Relaxed structures from a DFT study of gaseous WCl5(NHMe2); name: pentachloro(dimethylamine)tungsten

They can include metastable forms and fragments. An ion may have rearranged or come apart. Learned potentials proposed many of the starting structures.

The neutral form of WCl5(NHMe2) (2 C, 5 Cl, 7 H, 1 N and 1 W atoms, doublet), relaxed in ωB97X-D3(BJ):
16
pbc="F F F"
W 1.306 -1.121 0.387
Cl 2.98 -2.572 0.819
Cl 0.004 -2.819 -0.503
Cl 1.855 -0.491 -1.722
Cl 2.525 0.652 1.267
Cl 0.225 -1.372 2.401
C -0.121 1.637 -0.657
N -0.373 0.44 0.178
C -1.711 -0.12 -0.118
H -0.173 1.357 -1.716
H 0.876 2.036 -0.438
H -0.884 2.404 -0.448
H -0.386 0.761 1.143
H -1.934 -0.933 0.582
H -2.479 0.666 -0.036
H -1.708 -0.525 -1.138

The cation of WCl5(NHMe2) (2 C, 5 Cl, 7 H, 1 N and 1 W atoms, charge +1, singlet), relaxed in ωB97X-D3(BJ):
16
pbc="F F F"
W 1.348 -1.137 0.408
Cl 2.98 -2.548 0.817
Cl -0.007 -2.57 -0.658
Cl 2.073 -0.426 -1.59
Cl 2.337 0.646 1.377
Cl 0.219 -1.529 2.324
C -0.114 1.566 -0.745
N -0.353 0.419 0.177
C -1.733 -0.102 -0.035
H -0.174 1.213 -1.781
H 0.876 1.999 -0.56
H -0.884 2.332 -0.578
H -0.344 0.811 1.117
H -1.948 -0.904 0.68
H -2.455 0.715 0.107
H -1.82 -0.486 -1.058

The anion of WCl5(NHMe2) (2 C, 5 Cl, 7 H, 1 N and 1 W atoms, charge -1, triplet), relaxed in ωB97X-D3(BJ):
16
pbc="F F F"
W 1.305 -1.102 0.371
Cl 3.066 -2.534 0.829
Cl -0.042 -2.856 -0.558
Cl 1.87 -0.531 -1.831
Cl 2.49 0.766 1.301
Cl 0.151 -1.433 2.423
C -0.118 1.631 -0.653
N -0.378 0.443 0.178
C -1.715 -0.11 -0.098
H -0.155 1.343 -1.71
H 0.884 2.016 -0.429
H -0.878 2.409 -0.456
H -0.35 0.733 1.154
H -1.918 -0.931 0.6
H -2.488 0.673 -0.002
H -1.724 -0.518 -1.117

The neutral form of WCl4(NHMe2) (2 C, 4 Cl, 7 H, 1 N and 1 W atoms, triplet), relaxed in ωB97X-D3(BJ):
15
pbc="F F F"
W -0.592 1.078 1.373
Cl -1.761 -0.673 2.226
Cl 1.535 1.237 2.151
Cl -1.474 2.651 2.805
Cl -1.246 2.146 -0.527
C 1.366 0.02 -0.932
N 0.277 -0.481 -0.065
C -0.731 -1.191 -0.883
H 0.956 0.784 -1.605
H 1.792 -0.799 -1.533
H 2.153 0.471 -0.316
H 0.683 -1.159 0.577
H -1.21 -0.467 -1.555
H -1.493 -1.634 -0.231
H -0.255 -1.982 -1.485

The cation of WCl4(NHMe2) (2 C, 4 Cl, 7 H, 1 N and 1 W atoms, charge +1, doublet), relaxed in ωB97X-D3(BJ):
15
pbc="F F F"
W -0.584 1.069 1.381
Cl -1.651 -0.65 2.272
Cl 1.468 1.157 2.196
Cl -1.445 2.602 2.751
Cl -1.218 2.107 -0.463
C 1.361 0.043 -0.942
N 0.26 -0.453 -0.068
C -0.752 -1.174 -0.891
H 0.953 0.781 -1.644
H 1.791 -0.793 -1.512
H 2.145 0.51 -0.335
H 0.675 -1.147 0.555
H -1.207 -0.468 -1.596
H -1.53 -1.601 -0.247
H -0.266 -1.982 -1.457

The anion of WCl4(NHMe2) (2 C, 4 Cl, 7 H, 1 N and 1 W atoms, charge -1, quartet), relaxed in ωB97X-D3(BJ):
15
pbc="F F F"
W -0.565 1.09 1.328
Cl -1.834 -0.726 2.18
Cl 1.428 0.473 2.583
Cl -0.523 3.285 2.169
Cl -2.056 1.738 -0.458
C 1.278 0.202 -0.915
N 0.271 -0.455 -0.07
C -0.653 -1.277 -0.867
H 0.768 0.937 -1.555
H 1.811 -0.528 -1.551
H 2.002 0.72 -0.27
H 0.751 -1.042 0.61
H -1.22 -0.617 -1.535
H -1.36 -1.773 -0.191
H -0.098 -2.028 -1.458
